Relaxed structures: P63mc ZnO(11-20) on I4/mcm Ba3SiO5(110)

2 cells of ZnO(11-20) on 1 of Ba3SiO5(110), with [1-10-1] along [1-11]; the film is strained by +0.4% and −1.4% in the plane and +0.6% along its normal. The learned potential PET-MAD placed the film on the substrate, for up to three pairs of terminations. DFT then relaxed up to 6 Å on each side of the interface, with the rest of the substrate held and the rest of the film rigid, and the same atoms of each slab alone.

The interface (24 Ba, 96 O, 8 Si and 56 Zn atoms), relaxed in r2SCAN+rVV10:
184
Lattice="7.6082 0 0 -0.6962 7.5763 0 0 0 56" pbc="T T F"
Ba 1.722 1.895 6.631
O 6.518 4.481 7.048
O 3.862 6.892 7.046
Si 3.742 0.054 8.216
O 3.803 1.718 8.177
O 7.258 2.069 8.171
Si -0.288 3.734 8.22
O 1.365 3.944 8.184
Ba 4.003 4.388 8.184
Ba 6.361 6.976 8.179
O 1.393 7.417 8.171
O 6.668 4.319 9.625
O 3.689 7.037 9.622
Ba 1.728 1.893 10.189
Ba 5.532 1.896 10.807
O 3.5 3.836 10.77
Ba 1.38 5.682 10.804
O 6.867 7.53 10.768
Ba 5.183 5.685 11.52
O 3.077 0.663 12.111
O 0.379 3.125 12.111
Si 3.804 0 13.425
O 5.416 0.307 13.425
Ba 0.471 0.517 13.425
Ba 2.984 3.271 13.425
O 5.648 3.481 13.425
Si -0.348 3.788 13.425
O -0.19 5.422 13.425
O 2.949 5.943 13.425
O 3.077 0.663 14.738
O 0.379 3.125 14.738
Ba 5.184 5.682 15.289
O 0 0 15.989
Ba 5.532 1.894 15.989
O 3.456 3.788 15.989
Ba 1.38 5.682 15.989
Ba 1.728 1.894 16.688
O 6.533 4.451 17.239
O 3.835 6.913 17.239
Si 3.804 0 18.552
O 3.963 1.633 18.552
O 7.101 2.155 18.552
Si -0.348 3.788 18.552
O 1.264 4.096 18.552
Ba 3.927 4.305 18.552
Ba 6.44 7.059 18.552
O 1.496 7.269 18.552
O 6.533 4.451 19.866
O 3.835 6.913 19.866
Ba 1.728 1.894 20.417
O 0.037 0.037 21.136
Ba 5.53 1.896 21.12
O 3.423 3.747 21.125
Ba 1.383 5.681 21.12
Ba 5.182 5.682 21.788
O 3.029 0.697 22.496
O 0.393 3.105 22.452
O 5.478 0.271 23.541
O 3.007 5.88 23.535
O 5.578 3.532 23.57
O -0.239 5.485 23.571
Ba 0.511 0.561 23.745
Ba 2.931 3.208 23.75
Si 7.185 3.855 23.654
Si 3.182 7.506 23.669
O 3.356 0.401 25.138
O 0.142 3.342 25.09
Ba 5.16 5.67 25.578
Ba 5.601 1.892 25.977
Ba 1.389 5.619 25.971
O 3.371 3.987 26.212
O 6.618 7.554 26.242
Zn 0.287 0.081 28.058
Zn 3.682 3.797 28.086
O 5.077 5.251 28.218
O 1.56 1.508 28.288
O 4.734 2.089 28.338
O 0.579 5.884 28.343
Zn 3.27 0.929 28.616
Zn 6.777 4.708 28.744
O 6.853 0.188 29.796
O 2.706 3.996 29.804
Zn 4.792 6.345 29.816
Zn 5.856 1.869 29.897
Zn 1.331 2.563 29.865
Zn 1.718 5.689 29.896
O 3.024 7.157 29.909
O 7.157 3.347 29.993
Zn 0.319 0.014 31.431
Zn 3.781 3.796 31.442
O 1.651 1.472 31.5
O 4.76 2.091 31.524
O 5.099 5.271 31.47
O 0.614 5.884 31.521
Zn 3.424 0.647 31.562
Zn 6.874 4.453 31.614
O 6.86 0.191 33.096
Zn 5.86 1.879 33.131
Zn 1.376 2.53 33.12
O 2.708 3.988 33.096
Zn 1.712 5.679 33.133
Zn 4.827 6.316 33.112
O 3.043 7.133 33.142
O 7.193 3.334 33.16
Zn 0.318 0.008 34.745
Zn 3.433 0.637 34.745
O 1.654 1.467 34.745
O 4.765 2.099 34.744
Zn 3.774 3.796 34.745
Zn 6.889 4.425 34.745
O 5.11 5.255 34.745
O 0.613 5.887 34.744
O 6.841 0.204 36.37
Zn 5.85 1.902 36.37
Zn 1.357 2.531 36.37
O 7.186 3.361 36.37
O 2.689 3.993 36.37
Zn 1.698 5.69 36.37
Zn 4.813 6.319 36.37
O 3.034 7.149 36.37
Zn 0.318 0.008 37.995
Zn 3.433 0.637 37.996
O 1.654 1.467 37.995
O 4.765 2.099 37.995
Zn 3.774 3.796 37.995
Zn 6.889 4.425 37.996
O 5.11 5.255 37.995
O 0.613 5.887 37.995
O 6.841 0.204 39.62
Zn 5.85 1.902 39.62
Zn 1.357 2.531 39.621
O 7.186 3.361 39.621
O 2.689 3.993 39.62
Zn 1.698 5.69 39.62
Zn 4.813 6.319 39.621
O 3.034 7.149 39.621
Zn 0.318 0.008 41.246
Zn 3.433 0.637 41.246
O 1.654 1.467 41.246
O 4.765 2.099 41.246
Zn 3.774 3.796 41.246
Zn 6.889 4.425 41.246
O 5.11 5.255 41.246
O 0.613 5.887 41.246
O 6.841 0.204 42.871
Zn 5.85 1.902 42.871
Zn 1.357 2.531 42.872
O 7.186 3.361 42.871
O 2.689 3.993 42.871
Zn 1.698 5.69 42.871
Zn 4.813 6.319 42.872
O 3.034 7.149 42.871
Zn 0.318 0.008 44.497
Zn 3.433 0.637 44.497
O 1.654 1.467 44.497
O 4.765 2.099 44.496
Zn 3.774 3.796 44.497
Zn 6.889 4.425 44.497
O 5.11 5.255 44.497
O 0.613 5.887 44.496
O 6.858 0.203 46.129
Zn 5.872 1.899 46.094
Zn 1.353 2.552 46.093
O 7.18 3.38 46.129
O 2.706 3.991 46.129
Zn 1.72 5.688 46.094
Zn 4.809 6.34 46.093
O 3.028 7.168 46.129
O 1.634 1.482 47.73
O 4.779 2.085 47.731
O 5.09 5.27 47.73
O 0.627 5.873 47.731
Zn 3.409 0.67 47.782
Zn 3.806 3.776 47.786
Zn 6.865 4.458 47.782
Zn -0.346 7.564 47.786
Zn 6.108 1.86 49.121
Zn 1.288 2.787 49.117
Zn 1.956 5.648 49.121
Zn 4.744 6.575 49.117
O 6.866 0.171 49.37
O 7.142 3.388 49.367
O 2.714 3.959 49.37
O 2.99 7.176 49.367

The strained slab of P63mc ZnO(11-20) alone (56 O and 56 Zn atoms), relaxed in r2SCAN+rVV10:
112
Lattice="7.6082 0 0 -0.6962 7.5763 0 0 0 34.56" pbc="T T F"
O 1.593 1.481 6.723
O 4.772 2.051 6.721
O 5.05 5.269 6.723
O 0.619 5.839 6.721
Zn 3.347 0.879 6.974
Zn 4.015 3.742 6.971
Zn 6.803 4.668 6.974
Zn -0.138 7.53 6.971
Zn 5.866 1.87 8.304
Zn 1.315 2.552 8.307
Zn 1.713 5.658 8.303
Zn 4.772 6.34 8.307
O 6.838 0.178 8.362
O 7.148 3.365 8.362
O 2.686 3.966 8.362
O 2.997 7.153 8.362
Zn 3.413 0.645 10
O 1.631 1.474 9.962
O 4.765 2.085 9.961
Zn 3.779 3.782 9.998
Zn 6.868 4.434 10
O 5.087 5.262 9.962
O 0.613 5.873 9.962
Zn -0.373 7.57 9.999
O 6.825 0.195 11.6
Zn 5.839 1.891 11.588
Zn 1.342 2.523 11.591
O 7.17 3.35 11.6
O 2.673 3.983 11.6
Zn 1.686 5.679 11.589
Zn 4.798 6.311 11.591
O 3.019 7.138 11.6
Zn 0.306 0 13.214
Zn 3.421 0.629 13.214
O 1.642 1.459 13.214
O 4.754 2.091 13.214
Zn 3.762 3.788 13.214
Zn 6.877 4.417 13.214
O 5.098 5.247 13.214
O 0.601 5.879 13.214
O 6.83 0.197 14.839
Zn 5.838 1.894 14.839
Zn 1.345 2.523 14.839
O 7.174 3.353 14.839
O 2.678 3.985 14.839
Zn 1.686 5.682 14.839
Zn 4.801 6.311 14.839
O 3.022 7.142 14.839
Zn 0.306 0 16.465
Zn 3.421 0.629 16.465
O 1.642 1.459 16.465
O 4.754 2.091 16.464
Zn 3.762 3.788 16.465
Zn 6.877 4.417 16.465
O 5.098 5.247 16.465
O 0.601 5.879 16.464
O 6.83 0.197 18.09
Zn 5.838 1.894 18.09
Zn 1.345 2.523 18.09
O 7.174 3.353 18.09
O 2.678 3.985 18.09
Zn 1.686 5.682 18.09
Zn 4.801 6.311 18.09
O 3.022 7.142 18.09
Zn 0.306 0 19.715
Zn 3.421 0.629 19.715
O 1.642 1.459 19.715
O 4.754 2.091 19.715
Zn 3.762 3.788 19.715
Zn 6.877 4.417 19.715
O 5.098 5.247 19.715
O 0.601 5.879 19.715
O 6.83 0.197 21.34
Zn 5.838 1.894 21.34
Zn 1.345 2.523 21.341
O 7.174 3.353 21.341
O 2.678 3.985 21.34
Zn 1.686 5.682 21.34
Zn 4.801 6.311 21.341
O 3.022 7.142 21.341
Zn 0.306 0 22.966
Zn 3.421 0.629 22.966
O 1.642 1.459 22.966
O 4.754 2.091 22.966
Zn 3.762 3.788 22.966
Zn 6.877 4.417 22.966
O 5.098 5.247 22.966
O 0.601 5.879 22.966
O 6.846 0.195 24.598
Zn 5.86 1.892 24.564
Zn 1.341 2.545 24.562
O 7.168 3.372 24.598
O 2.694 3.983 24.598
Zn 1.708 5.68 24.564
Zn 4.797 6.333 24.562
O 3.016 7.16 24.598
O 1.622 1.474 26.2
O 4.767 2.077 26.2
O 5.078 5.262 26.2
O 0.615 5.865 26.2
Zn 3.397 0.662 26.252
Zn 3.794 3.769 26.255
Zn 6.853 4.45 26.252
Zn -0.358 7.557 26.255
Zn 6.096 1.852 27.59
Zn 1.276 2.78 27.587
Zn 1.944 5.64 27.59
Zn 4.732 6.568 27.587
O 6.855 0.163 27.839
O 7.13 3.38 27.837
O 2.702 3.951 27.839
O 2.978 7.168 27.837

The interface (24 Ba, 96 O, 8 Si and 56 Zn atoms), relaxed in r2SCAN+rVV10:
184
Lattice="7.6082 0 0 -0.6962 7.5763 0 0 0 56" pbc="T T F"
O 0.164 0.167 6.999
O 3.296 3.608 6.999
Ba 5.532 1.893 7.159
Ba 1.382 5.68 7.159
Ba 1.726 1.891 7.69
O 6.818 4.181 7.992
O 3.543 7.176 7.992
Ba 3.96 4.34 9.382
Ba 6.409 7.023 9.383
Si 3.744 0.053 9.48
Si -0.29 3.731 9.481
O 3.945 1.676 9.595
O 7.125 2.106 9.594
O 1.308 4.08 9.592
O 1.449 7.285 9.595
O 6.48 4.493 10.653
O 3.884 6.863 10.651
Ba 1.728 1.894 11.374
O 0 0 12.037
Ba 5.532 1.894 12.037
O 3.456 3.788 12.037
Ba 1.38 5.682 12.037
Ba 5.184 5.682 12.736
O 3.077 0.663 13.287
O 0.379 3.125 13.287
Si 3.804 0 14.601
O 5.416 0.307 14.601
Ba 0.471 0.517 14.601
Ba 2.984 3.271 14.601
O 5.648 3.481 14.601
Si -0.348 3.788 14.601
O -0.19 5.422 14.601
O 2.949 5.943 14.601
O 3.077 0.663 15.914
O 0.379 3.125 15.914
Ba 5.184 5.682 16.465
O 0 0 17.165
Ba 5.532 1.894 17.165
O 3.456 3.788 17.165
Ba 1.38 5.682 17.165
Ba 1.728 1.894 17.864
O 6.533 4.451 18.415
O 3.835 6.913 18.415
Si 3.804 0 19.728
O 3.963 1.633 19.728
O 7.101 2.155 19.728
Si -0.348 3.788 19.728
O 1.264 4.096 19.728
Ba 3.927 4.305 19.728
Ba 6.44 7.059 19.728
O 1.496 7.269 19.728
O 6.533 4.451 21.042
O 3.835 6.913 21.042
Ba 1.797 1.85 21.677
Ba 1.329 5.618 22.177
O -0.541 7.509 22.326
Ba 5.543 1.904 22.407
O 3.317 3.845 22.472
Ba 5.17 5.748 22.97
O 0.258 2.937 23.443
O 3.263 0.273 23.739
O 5.755 0.238 24.728
Si 7.159 3.62 24.749
O 5.537 3.711 24.673
Ba 0.842 0.397 24.937
O 0.084 5.182 24.859
Si 4.171 0.215 25.106
Ba 2.737 3.746 25.238
O 3.263 6.311 25.874
O 0.119 2.667 25.958
O 3.612 1.431 26.066
Ba 5.722 5.758 26.684
Zn 4.511 1.939 27.754
Zn -0.194 2.813 27.855
O 1.314 4.081 27.949
Zn 3.013 6.771 27.858
O 1.168 7.335 27.871
O 5.364 0.205 27.983
O 5.565 3.542 27.961
Zn 0.611 5.676 28.518
O 3.329 2.158 29.445
O 3.519 5.475 29.41
Zn 1.841 0.884 29.457
O 0.056 1.69 29.472
Zn 2.384 3.846 29.532
Zn 6.418 0.165 29.568
Zn 5.248 4.514 29.609
O 6.635 5.96 29.583
Zn 4.32 1.995 31.129
Zn -0.183 2.709 31.127
O 1.182 4.141 31.123
Zn 3.247 6.476 31.088
O 1.453 7.317 31.094
O 5.309 0.316 31.181
O 5.618 3.487 31.207
Zn 0.164 5.828 31.227
Zn 1.895 0.781 32.75
O 3.537 5.42 32.739
Zn 6.398 0.171 32.782
O 0.119 1.627 32.751
O 3.225 2.236 32.754
Zn 2.239 3.933 32.767
Zn 5.309 4.587 32.79
O 6.657 6.029 32.794
O 5.297 0.35 34.386
Zn 4.306 2.047 34.386
Zn -0.188 2.676 34.387
O 5.641 3.507 34.386
O 1.144 4.138 34.386
Zn 0.153 5.835 34.386
Zn 3.268 6.465 34.387
O 1.489 7.295 34.386
Zn 6.381 0.153 36.012
Zn 1.888 0.782 36.012
O 0.109 1.613 36.012
O 3.221 2.244 36.011
Zn 2.229 3.941 36.012
Zn 5.344 4.57 36.012
O 3.565 5.401 36.012
O 6.677 6.032 36.011
O 5.297 0.35 37.637
Zn 4.306 2.047 37.637
Zn -0.188 2.676 37.637
O 5.641 3.507 37.637
O 1.144 4.138 37.637
Zn 0.153 5.835 37.637
Zn 3.268 6.465 37.637
O 1.489 7.295 37.637
Zn 6.381 0.153 39.262
Zn 1.888 0.782 39.263
O 0.109 1.613 39.263
O 3.221 2.244 39.262
Zn 2.229 3.941 39.262
Zn 5.344 4.57 39.263
O 3.565 5.401 39.263
O 6.677 6.032 39.262
O 5.297 0.35 40.887
Zn 4.306 2.047 40.888
Zn -0.188 2.676 40.888
O 5.641 3.507 40.888
O 1.144 4.138 40.887
Zn 0.153 5.835 40.888
Zn 3.268 6.465 40.888
O 1.489 7.295 40.888
Zn 6.381 0.153 42.513
Zn 1.888 0.782 42.513
O 0.109 1.613 42.513
O 3.221 2.244 42.513
Zn 2.229 3.941 42.513
Zn 5.344 4.57 42.513
O 3.565 5.401 42.513
O 6.677 6.032 42.513
O 5.297 0.35 44.138
Zn 4.306 2.047 44.138
Zn -0.188 2.676 44.139
O 5.641 3.507 44.139
O 1.144 4.138 44.138
Zn 0.153 5.835 44.138
Zn 3.268 6.465 44.139
O 1.489 7.295 44.139
Zn 6.403 0.151 45.736
Zn 1.884 0.804 45.735
Zn 2.251 3.939 45.736
Zn 5.34 4.592 45.735
O 0.103 1.631 45.771
O 3.237 2.242 45.77
O 3.559 5.419 45.771
O 6.693 6.03 45.77
O 5.31 0.336 47.373
Zn 4.337 2.028 47.427
Zn -0.212 2.709 47.424
O 5.621 3.521 47.372
O 1.158 4.124 47.373
Zn 0.185 5.816 47.427
Zn 3.244 6.497 47.424
O 1.469 7.309 47.372
Zn 6.639 0.111 48.763
Zn 1.819 1.039 48.759
Zn 2.487 3.9 48.763
Zn 5.275 4.827 48.759
O 0.065 1.639 49.009
O 3.245 2.21 49.012
O 3.521 5.427 49.009
O 6.702 5.998 49.012

The interface (24 Ba, 96 O, 8 Si and 56 Zn atoms), relaxed in r2SCAN+rVV10:
184
Lattice="7.6082 0 0 -0.6962 7.5763 0 0 0 57.6" pbc="T T F"
O -0.023 0.604 7.049
Ba 5.591 1.743 7.227
Ba 1.767 1.782 7.656
O 6.285 4.064 8.243
O 3.814 7.181 8.198
Ba 6.555 6.837 9.313
O 1.196 3.895 9.371
Si 7.189 3.6 9.519
Si 3.809 0.111 9.571
O 3.932 1.762 9.623
Ba 3.792 4.44 9.568
O 1.499 7.402 9.621
O 7.095 1.96 9.672
O 6.564 4.377 10.828
O 3.868 6.948 10.82
Ba 1.687 1.885 11.417
Ba 5.557 1.844 12.049
O 3.416 3.888 12.031
Ba 1.328 5.705 12.137
O 6.917 7.499 12.117
Ba 5.184 5.682 12.807
O 3.077 0.663 13.357
O 0.379 3.125 13.357
Si 3.804 0 14.671
O 5.416 0.307 14.671
Ba 0.471 0.517 14.671
Ba 2.984 3.271 14.671
O 5.648 3.481 14.671
Si -0.348 3.788 14.671
O -0.19 5.422 14.671
O 2.949 5.943 14.671
O 3.077 0.663 15.984
O 0.379 3.125 15.984
Ba 5.184 5.682 16.535
O 0 0 17.235
Ba 5.532 1.894 17.235
O 3.456 3.788 17.235
Ba 1.38 5.682 17.235
Ba 1.728 1.894 17.934
O 6.533 4.451 18.485
O 3.835 6.913 18.485
Si 3.804 0 19.799
O 3.963 1.633 19.799
O 7.101 2.155 19.799
Si -0.348 3.788 19.799
O 1.264 4.096 19.799
Ba 3.927 4.305 19.799
Ba 6.44 7.059 19.799
O 1.496 7.269 19.799
O 6.533 4.451 21.112
O 3.835 6.913 21.112
Ba 1.728 1.894 21.663
Ba 5.496 1.917 22.329
O 7.577 0.099 22.442
O 3.46 3.709 22.381
Ba 1.396 5.632 22.417
Ba 5.154 5.671 23.046
O 0.397 3.206 23.593
O 3 0.561 23.658
O 5.654 3.6 24.825
O 2.989 5.767 24.846
Ba 0.36 0.701 24.898
Si -0.347 3.886 24.889
O -0.239 5.546 24.902
Si 3.038 7.413 24.936
O 5.338 0.202 24.952
Ba 3.149 3.033 25.148
O 0.408 3.297 26.198
O 2.917 0.308 26.267
Ba 5.21 5.761 26.747
Ba 1.399 5.515 27.154
O 3.504 4.332 27.506
Zn 3.666 3.463 29.154
O 5.976 5.929 29.355
O 2.295 2.137 29.455
O 5.451 2.677 29.459
O 1.413 6.581 29.533
Zn 3.209 0.56 29.676
Zn 6.537 4.128 29.749
Zn -0.326 7.207 29.863
Zn 5.764 1.67 31.048
O 3.485 4.577 30.962
Zn 4.757 6.048 30.963
O 4.493 0.166 31.057
Zn 1.311 2.368 31.058
O 0.315 4.061 31.08
Zn 1.747 5.423 31.068
O -0.037 0.904 31.179
Zn 3.748 3.567 32.619
O 5.851 5.902 32.636
Zn 3.396 0.405 32.703
O 2.417 2.106 32.689
O 5.528 2.74 32.701
Zn 6.841 4.204 32.732
O 1.375 6.518 32.689
Zn -0.41 7.341 32.763
O 4.496 0.201 34.309
O -0.008 0.865 34.335
Zn 5.811 1.673 34.31
Zn 1.337 2.312 34.304
O 0.349 4.01 34.317
O 3.461 4.616 34.281
Zn 1.691 5.458 34.313
Zn 4.784 6.076 34.29
Zn 3.405 0.413 35.929
O 2.415 2.109 35.929
O 5.527 2.741 35.928
Zn 3.746 3.572 35.928
Zn 6.861 4.202 35.929
O 5.871 5.897 35.929
O 1.375 6.529 35.928
Zn -0.406 7.361 35.928
O 4.491 0.215 37.554
O -0.005 0.847 37.553
Zn 5.822 1.679 37.554
Zn 1.329 2.308 37.554
O 0.339 4.003 37.554
O 3.451 4.635 37.553
Zn 1.67 5.467 37.554
Zn 4.785 6.096 37.554
Zn 3.405 0.413 39.179
O 2.415 2.109 39.179
O 5.527 2.741 39.179
Zn 3.746 3.572 39.179
Zn 6.861 4.202 39.179
O 5.871 5.897 39.179
O 1.375 6.529 39.179
Zn -0.406 7.361 39.179
O 4.491 0.215 40.805
O -0.005 0.847 40.804
Zn 5.822 1.679 40.804
Zn 1.329 2.308 40.805
O 0.339 4.003 40.805
O 3.451 4.635 40.804
Zn 1.67 5.467 40.804
Zn 4.785 6.096 40.805
Zn 3.405 0.413 42.43
O 2.415 2.109 42.43
O 5.527 2.741 42.43
Zn 3.746 3.572 42.43
Zn 6.861 4.202 42.43
O 5.871 5.897 42.43
O 1.375 6.529 42.43
Zn -0.406 7.361 42.43
O 4.491 0.215 44.055
O -0.005 0.847 44.055
Zn 5.822 1.679 44.055
Zn 1.329 2.308 44.056
O 0.339 4.003 44.055
O 3.451 4.635 44.055
Zn 1.67 5.467 44.055
Zn 4.785 6.096 44.056
Zn 3.405 0.413 45.681
O 2.415 2.109 45.681
O 5.527 2.741 45.68
Zn 3.746 3.572 45.681
Zn 6.861 4.202 45.681
O 5.871 5.897 45.681
O 1.375 6.529 45.68
Zn -0.406 7.361 45.681
O 4.472 0.219 47.313
O -0.002 0.83 47.312
Zn 5.827 1.657 47.278
Zn 1.307 2.309 47.277
O 0.32 4.007 47.313
O 3.454 4.619 47.312
Zn 1.674 5.445 47.278
Zn 4.763 6.098 47.277
O 2.399 2.128 48.914
O 5.542 2.728 48.915
O 5.855 5.916 48.914
O 1.39 6.517 48.915
Zn 3.37 0.434 48.966
Zn 3.768 3.543 48.97
Zn 6.826 4.223 48.966
Zn -0.384 7.331 48.97
Zn 5.888 1.426 50.305
Zn 1.067 2.352 50.301
Zn 1.735 5.214 50.305
Zn 4.523 6.141 50.301
O 4.461 0.256 50.551
O 0.031 0.825 50.554
O 0.309 4.044 50.551
O 3.487 4.613 50.554
